Relaxed crystal structures

Ca2FeReO6 (P21/c), relaxed in r2SCAN:
{"group": "P2_1/n", "cell": {"a": 5.373, "b": 5.545, "c": 7.657, "beta": 89.83}, "sites": [["Ca", "4e", 0.9874, 0.0518, 0.2489], ["Fe", "2c", 0, 0.5, 0], ["Re", "2b", 0.5, 0, 0], ["O", "4e", 0.0854, 0.4747, 0.2558], ["O", "4e", 0.6964, 0.2897, 0.0463], ["O", "4e", 0.2088, 0.1995, 0.9558]]}

Ba2FeWO6 (Fm-3m), relaxed in r2SCAN:
{"group": "Fm-3m", "cell": {"a": 8.095}, "sites": [["Ba", "8c", 0.25, 0.25, 0.25], ["Fe", "4a", 0, 0, 0], ["W", "4b", 0.5, 0.5, 0.5], ["O", "24e", 0.2598, 0, 0]]}

Fe2GaO4 (Fd-3m), relaxed in r2SCAN:
{"group": "Fd-3m", "origin": 2, "cell": {"a": 8.373}, "sites": [["Ga", "8a", 0.125, 0.125, 0.125], ["Fe", "16d", 0.5, 0.5, 0.5], ["O", "32e", 0.2533, 0.2533, 0.2533]]}

Fe3Si2O6(OH)3 (P31m), relaxed in r2SCAN:
{"group": "P31m", "cell": {"a": 5.303, "c": 7.343}, "sites": [["Fe", "3c", 0.3219, 0, 0.455], ["Si", "2b", "1/3", "2/3", 0.0745], ["O", "2b", "1/3", "2/3", 0.2932], ["O", "3c", 0.5085, 0, -0.0069], ["O", "3c", 0.6508, 0, 0.6028], ["O", "1a", 0, 0, 0.3256], ["H", "3c", 0.6372, 0, 0.7339]]}

Ca2FeWO6 (P21/c), relaxed in r2SCAN:
{"group": "P2_1/n", "cell": {"a": 5.421, "b": 5.586, "c": 7.677, "beta": 89.27}, "sites": [["Ca", "4e", 0.9863, 0.0567, 0.2466], ["Fe", "2c", 0, 0.5, 0], ["W", "2b", 0.5, 0, 0], ["O", "4e", 0.0921, 0.4745, 0.257], ["O", "4e", 0.6889, 0.2853, 0.0488], ["O", "4e", 0.2129, 0.1919, 0.9547]]}

Mg3Fe3O4(BO3)2 (P2/m), relaxed in r2SCAN:
{"group": "P2/m", "cell": {"a": 10.715, "b": 2.996, "c": 5.399, "beta": 94.41}, "sites": [["Fe", "1a", 0, 0, 0], ["Fe", "1f", 0, 0.5, 0.5], ["Fe", "1d", 0.5, 0, 0], ["Mg", "1g", 0.5, 0, 0.5], ["Mg", "2n", 0.2772, 0.5, 0.2192], ["B", "2m", 0.2415, 0, 0.7073], ["O", "2n", 0.0888, 0.5, 0.1926], ["O", "2m", 0.1114, 0, 0.6889], ["O", "2m", 0.3028, 0, 0.4942], ["O", "2m", 0.3016, 0, 0.9433], ["O", "2n", 0.4725, 0.5, 0.2421]]}

Fe2(BO3)(CO3) (R32), relaxed in r2SCAN:
{"group": "R32", "cell": {"a": 4.664, "c": 14.877}, "sites": [["Fe", "6c", 0, 0, 0.2573], ["B", "3a", 0, 0, 0], ["C", "3b", 0, 0, 0.5], ["O", "9d", 0.2943, 0, 0], ["O", "9e", 0.7238, 0, 0.5]]}

Ra2FeWO6 (I4/mmm), relaxed in r2SCAN:
{"group": "I4/mmm", "cell": {"a": 5.956, "c": 7.983}, "sites": [["Ra", "4d", 0, 0.5, 0.25], ["Fe", "2a", 0, 0, 0], ["W", "2b", 0, 0, 0.5], ["O", "4e", 0, 0, 0.255], ["O", "8h", 0.2708, 0.2708, 0]]}

NaMgFe2O4 (R-3m), relaxed in r2SCAN:
{"group": "R-3m", "cell": {"a": 3.008, "c": 30.836}, "sites": [["Na", "3a", 0, 0, 0], ["Mg", "3b", 0, 0, 0.5], ["Fe", "6c", 0, 0, 0.249], ["O", "6c", 0, 0, 0.3849], ["O", "6c", 0, 0, 0.1284]]}
